Relaxed structures from a DFT study of the gas-phase protolysis Ir(C2H4)2Cp + CH3OH → Ir(C2H4)2(CH3O) + CpH

They can include metastable forms and fragments. Learned potentials proposed many of the starting structures.

A free molecule (5 C, 11 H, 1 Ir and 1 O atoms, singlet), relaxed in ωB97X-D3(BJ):
18
pbc="F F F"
Ir -0.286 -0.589 -0.403
C -0.141 -2.294 0.802
H -0.128 -2.119 1.883
H -0.898 -3.03 0.489
C 1.044 -2.151 0.028
H 1.194 -2.787 -0.857
H 1.982 -1.853 0.511
C 1.073 0.758 0.32
H 2.061 0.351 0.562
H 1.111 1.659 -0.304
C -0.015 0.581 1.249
H -0.795 1.35 1.327
H 0.165 0.045 2.188
C -1.269 2.057 -1.554
H -1.281 2.497 -0.538
H -0.408 2.488 -2.1
H -2.19 2.382 -2.068
O -1.218 0.656 -1.533

The products' complex (10 C, 17 H, 1 Ir and 1 O atoms, singlet), relaxed in ωB97X-D3(BJ):
29
pbc="F F F"
Ir 0.573 0.158 -0.034
C 0.625 1.277 1.756
H 0.288 2.292 1.515
H 0.091 0.818 2.592
C 1.946 0.874 1.421
H 2.419 0.078 2.009
H 2.649 1.6 1.001
C 0.196 -1.496 1.265
H -0.784 -1.96 1.143
H 0.462 -1.283 2.307
C 1.225 -1.802 0.344
H 2.271 -1.808 0.67
H 1.006 -2.465 -0.5
C -2.576 -0.744 -0.156
H -2.591 -0.768 0.946
C -2.238 -2.068 -0.796
H -2.746 -3.005 -0.555
C -1.234 -1.916 -1.677
H -0.801 -2.706 -2.295
C -0.774 -0.505 -1.683
H -0.282 -0.033 -2.537
C -1.546 0.195 -0.74
H -1.713 1.273 -0.78
C 1.447 2.903 -0.934
H 1.243 3.383 0.044
H 1.222 3.654 -1.713
H 2.534 2.692 -0.98
O 0.667 1.765 -1.161
H -3.58 -0.403 -0.472
